Relaxed structures: Pm-3m TbMg(110) on Pm-3m TmIn3(110)

3 cells of TbMg(110) on 2 of TmIn3(110), with [1-11] along [1-10]; the film is strained by −1.8% and −1.8% in the plane and +0.8% along its normal. The learned potential PET-MAD placed the film on the substrate, for up to three pairs of terminations. DFT then relaxed up to 6 Å on each side of the interface, with the rest of the substrate held and the rest of the film rigid, and the same atoms of each slab alone.

The interface (24 In, 15 Mg, 15 Tb and 8 Tm atoms), relaxed in r2SCAN+rVV10:
62
Lattice="0 6.4407 0 -9.1086 0 0 0 0 38.4" pbc="T T F"
In -4.556 3.222 6.939
In -0.002 3.222 6.939
Tm -4.556 0 7.158
Tm -0.002 0 7.158
In -6.834 1.668 8.534
In -2.28 1.668 8.534
In -6.833 4.777 8.54
In -2.279 4.777 8.54
In -4.555 0 10.29
In -0.001 0 10.29
Tm -9.107 3.219 10.326
Tm -4.552 3.219 10.326
In -6.831 1.61 11.896
In -2.277 1.61 11.896
In -6.831 4.83 11.896
In -2.277 4.83 11.896
Tm -0.019 0.008 13.531
In -4.551 3.216 13.549
In -0.008 3.233 13.549
Tm -4.543 6.434 13.523
In -6.828 1.634 15.074
In -6.848 4.855 15.129
In -2.29 1.599 15.156
In -2.279 4.843 15.152
In -0.038 0.009 16.827
Tm -0.085 3.208 16.755
Tm -4.485 3.269 16.775
In -4.54 6.437 16.759
In -6.77 1.684 18.075
In -6.941 4.785 18.242
In -2.323 1.513 18.385
In -2.238 4.885 18.43
Tb -5.005 6.245 19.997
Tb -8.617 0.649 20.148
Mg -5.591 2.944 20.431
Mg -8.56 3.944 20.576
Tb -2.462 3.111 20.899
Mg -2.236 6.299 21.064
Mg -4.124 4.486 23.148
Mg -6.97 6.242 23.095
Mg -0.777 1.764 23.207
Tb -6.99 3.019 23.344
Tb -3.973 1.197 23.361
Tb -0.891 5.027 23.458
Tb -8.515 0.908 25.999
Mg -5.479 1.982 25.999
Tb -2.443 3.055 25.999
Mg -8.515 4.129 25.999
Tb -5.479 5.202 25.999
Mg -2.443 6.276 25.999
Mg -0.926 1.984 28.648
Mg -3.962 4.131 28.648
Mg -6.998 6.277 28.648
Tb -3.965 0.908 28.744
Tb -7.001 3.055 28.744
Tb -0.928 5.202 28.744
Tb -8.52 0.908 31.279
Tb -2.448 3.055 31.279
Tb -5.484 5.202 31.279
Mg -5.484 1.983 31.443
Mg -8.52 4.13 31.443
Mg -2.448 6.277 31.443

The strained slab of Pm-3m TbMg(110) alone (15 Mg and 15 Tb atoms), relaxed in r2SCAN+rVV10:
30
Lattice="0 6.4407 0 -9.1086 0 0 0 0 24" pbc="T T F"
Mg -5.492 2.002 6.529
Mg -8.528 4.149 6.529
Mg -2.456 6.296 6.529
Tb -8.528 0.928 6.805
Tb -2.456 3.075 6.805
Tb -5.492 5.222 6.805
Tb -3.974 0.929 9.236
Tb -7.01 3.076 9.236
Tb -0.937 5.223 9.236
Mg -0.937 2.002 9.393
Mg -3.973 4.149 9.393
Mg -7.01 6.296 9.393
Tb -8.527 0.929 12.004
Mg -5.49 2.002 12.004
Tb -2.454 3.076 12.004
Mg -8.527 4.149 12.004
Tb -5.49 5.223 12.004
Mg -2.454 6.296 12.004
Tb -3.976 0.929 14.748
Mg -0.937 2.004 14.652
Tb -7.012 3.076 14.748
Mg -3.973 4.151 14.652
Tb -0.94 5.223 14.748
Mg -7.009 6.298 14.652
Tb -8.531 0.928 17.284
Tb -2.459 3.075 17.284
Tb -5.495 5.222 17.284
Mg -5.495 2.003 17.448
Mg -8.531 4.15 17.448
Mg -2.459 6.297 17.448

The interface (24 In, 15 Mg, 15 Tb and 8 Tm atoms), relaxed in r2SCAN+rVV10:
62
Lattice="0 6.4407 0 -9.1086 0 0 0 0 38.4" pbc="T T F"
In -6.833 1.542 6.827
In -2.279 1.542 6.827
In -6.835 4.897 6.832
In -2.281 4.897 6.832
In -4.559 0.001 8.229
In -0.005 0.001 8.229
Tm -4.556 3.218 8.518
Tm -0.001 3.218 8.518
In -6.834 1.571 10.056
In -2.28 1.571 10.056
In -6.831 4.873 10.055
In -2.277 4.873 10.055
Tm -4.554 0 11.725
Tm 0 0 11.725
In -4.554 3.22 11.725
In 0 3.22 11.725
In -2.269 1.62 13.347
In -2.284 4.82 13.346
In -6.829 1.603 13.37
In -6.831 4.837 13.369
Tm -9.089 3.229 14.929
Tm -4.57 3.21 14.931
In -4.486 6.44 14.931
In -0.065 6.44 14.929
In -6.832 1.557 16.61
In -6.823 4.88 16.608
In -2.244 1.688 16.657
In -2.306 4.753 16.655
Tm -4.467 0.101 18.021
Tm -0.081 6.338 18.018
In -8.847 3.113 18.148
In -4.81 3.325 18.154
Tb -2.266 3.222 19.982
Mg -2.264 0.001 20.626
Mg -5.116 1.936 20.745
Mg -8.516 4.502 20.736
Tb -8.21 1.31 20.791
Tb -5.419 5.131 20.801
Mg -0.888 2.312 23.192
Mg -3.628 4.13 23.194
Mg -6.814 0.006 23.376
Tb -3.79 0.934 23.37
Tb -6.814 3.224 23.369
Tb -0.726 5.509 23.366
Mg -2.259 0.001 26.026
Tb -8.331 1.075 26.026
Mg -5.295 2.148 26.026
Tb -2.259 3.222 26.026
Mg -8.331 4.295 26.026
Tb -5.295 5.369 26.026
Mg -6.814 0.003 28.674
Mg -0.741 2.15 28.674
Mg -3.777 4.297 28.674
Tb -3.78 1.075 28.77
Tb -6.816 3.221 28.77
Tb -0.744 5.368 28.77
Tb -8.336 1.074 31.306
Tb -2.263 3.221 31.306
Tb -5.299 5.368 31.306
Mg -2.263 0.002 31.469
Mg -5.299 2.149 31.469
Mg -8.336 4.296 31.469
